Relaxed structures: MoS2 on BiBrTe

In the stack, the two sheets are strained by up to about 3% to share a cell.

The stack (Bi4Br4Mo7S14Te4), relaxed in r2SCAN+rVV10:
33
Lattice="8.4796 0 0 -4.2398 7.3435 0 0 0 24.2173" pbc="T T F"
Br 0 2.448 6.981
Br 4.238 2.446 6.98
Br -2.121 6.121 6.981
Br 2.122 6.118 6.982
Bi 4.239 0.002 8.828
Bi 2.121 3.671 8.829
Bi 6.359 3.67 8.826
Bi -4.24 7.343 8.831
Te 2.124 1.221 10.603
Te 6.358 1.226 10.603
Te -0.005 4.892 10.588
Te 4.243 4.899 10.601
S 3.946 0.87 14.11
S 0.91 1.922 14.116
S 6.367 2.973 14.109
S 3.332 4.012 14.116
S 0.314 5.068 14.133
S -2.716 6.116 14.11
S 2.734 7.157 14.113
Mo 0.31 0.169 15.659
Mo 5.763 1.22 15.657
Mo 2.731 2.267 15.661
Mo -0.297 3.318 15.665
Mo 5.155 4.367 15.658
Mo 2.129 5.414 15.668
Mo -0.901 6.467 15.663
S 3.945 0.871 17.206
S 0.915 1.916 17.208
S 6.366 2.97 17.206
S 3.34 4.015 17.209
S 0.31 5.068 17.213
S -2.719 6.115 17.206
S 2.735 7.164 17.207
